Relaxed surfaces of AgLuS2 (R-3m)

Miller indices refer to the conventional cell with roughly a = 3.9 Å, c = 18.5 Å. A slab's termination, or an adsorbate's site, needn't be the most stable one. Unless it was free, the lattice is the bulk crystal's, which may come from another functional.

A (0001) slab (4 Ag, 4 Lu and 8 S atoms), relaxed in r2SCAN with the first 6 atoms held:
16
Lattice="3.909 0 0 0 6.7706 0 0 0 27.7527" pbc="T T F"
S 0 0 12.212
S 1.955 3.385 12.212
Ag 0 2.257 13.876
Ag 1.955 5.642 13.876
S 1.955 1.128 15.54
S 0 4.514 15.54
Ag 0 0.053 8.316
S 1.955 5.573 9.247
S 0 2.314 9.291
Lu 1.955 1.156 10.721
Lu 0 4.495 10.769
Lu 1.955 3.404 16.983
Lu 0 6.743 17.031
S 0 2.326 18.505
S 1.955 5.585 18.462
Ag 1.955 1.076 19.436

A (0001) slab (2 Ag, 2 Lu and 4 S atoms), relaxed in r2SCAN with the first 4 atoms held:
8
Lattice="3.909 0 0 -1.9545 3.3853 0 0 0 26.0888" pbc="T T F"
S 1.955 1.128 10.549
Ag 0 0 12.212
S 0 2.257 13.876
Lu 1.955 1.128 15.341
S 0 0 7.649
Lu 0 2.257 8.926
S 0 0 16.895
Ag 0 2.257 18.244

A (10-14) slab (6 Ag, 6 Lu and 12 S atoms), relaxed in r2SCAN:
24
Lattice="3.909 0 0 0 7.7147 0 0 0 29.0838" pbc="T T F"
S 3.906 4.042 7.207
S 3.905 7.471 7.738
Lu 1.94 5.664 7.832
Ag 1.049 2.002 8.068
Ag 3.697 3.811 9.89
S 1.949 5.748 10.42
Lu 0.01 7.636 10.419
S 1.993 1.761 10.523
S 0.002 7.694 13.1
Lu 1.955 1.836 13.233
S 0.003 3.676 13.216
Ag 1.951 5.594 13.245
Ag 0.009 0.107 15.861
S 1.957 2.025 15.89
Lu 0.005 3.865 15.873
S 1.958 5.722 16.006
S 3.876 3.939 18.582
Lu 1.95 5.779 18.687
S 0.011 7.667 18.685
Ag 2.173 1.89 19.216
Ag 0.911 3.698 21.038
Lu 0.02 0.037 21.274
S 1.964 5.944 21.368
S 1.964 1.658 21.899

A (10-17) slab (14 Ag, 14 Lu and 28 S atoms), relaxed in r2SCAN with the first 26 atoms held:
56
Lattice="7.8181 0 0 -1.9545 10.0766 0 0 0 29.9532" pbc="T T F"
Ag 0 5.308 11.824
Ag 3.909 5.308 11.824
S 1.955 3.39 12.428
S 5.864 3.39 12.428
Lu 0 1.596 12.875
Lu 3.909 1.596 12.875
S 0 9.879 13.322
S 3.909 9.879 13.322
Ag 1.955 7.961 13.926
Ag 5.864 7.961 13.926
S 0 6.044 14.529
S 3.909 6.044 14.529
Lu 1.955 4.25 14.977
Lu 5.864 4.25 14.977
S 0 2.456 15.424
S 3.909 2.456 15.424
Ag 1.955 0.538 16.028
Ag 5.864 0.538 16.028
S 1.955 8.697 16.631
S 5.864 8.697 16.631
Lu 0 6.904 17.078
Lu 3.909 6.904 17.078
S 1.955 5.11 17.526
S 5.864 5.11 17.526
Ag 0 3.192 18.129
Ag 3.909 3.192 18.129
Ag 5.863 9.474 8.176
S 0.025 7.949 8.257
S 3.884 7.951 8.261
Lu 1.949 6.25 8.985
Lu 5.867 6.256 9.001
S 0.003 4.49 9.132
S 3.905 4.506 9.093
Ag 1.999 2.795 9.801
Ag 5.817 2.794 9.804
S 0 0.819 10.263
S 3.908 0.787 10.294
Lu 0.034 9.083 10.709
Lu 3.875 9.083 10.706
S 1.955 7.288 11.331
S 5.862 7.316 11.331
S 1.956 1.184 18.622
S 5.863 1.212 18.622
Lu 1.989 9.493 19.247
Lu 5.83 9.494 19.244
S 0 7.68 19.69
S 3.91 7.712 19.659
Ag 2.001 5.705 20.15
Ag 5.82 5.704 20.152
S -0.003 4.01 20.821
S 3.913 3.994 20.86
Lu 1.951 2.244 20.952
Lu 5.869 2.249 20.968
S 3.934 0.549 21.692
S -0.025 0.55 21.696
Ag 0.001 9.103 21.777

A (1 0 -1 10) slab (7 Ag, 7 Lu and 14 S atoms), relaxed in r2SCAN with the first 10 atoms held:
28
Lattice="3.909 0 0 0 12.9027 0 0 0 26.5559" pbc="T T F"
Ag 0 0 11.636
Lu 1.955 6.451 11.636
S 0 4.754 12.37
S 1.955 11.109 12.545
Ag 1.955 2.961 13.278
Lu 0 9.412 13.278
S 1.955 7.715 14.011
S 0 1.167 14.186
Ag 0 5.921 14.919
Lu 1.955 12.373 14.919
S 0 2.029 7.75
Lu 1.955 0.508 8.644
Ag 0 6.702 8.917
S 0 11.645 9.073
S 1.955 5.168 9.186
Lu 0 3.44 9.903
Ag 1.955 10.183 9.999
S 1.955 1.859 10.857
S 0 8.227 10.883
S 1.955 4.062 15.699
S 0 10.598 15.673
Ag 1.955 8.641 16.557
Lu 0 2.481 16.653
S 1.955 0.754 17.369
S 0 7.18 17.483
Ag 0 12.123 17.638
Lu 1.955 5.414 17.912
S 0 3.892 18.806
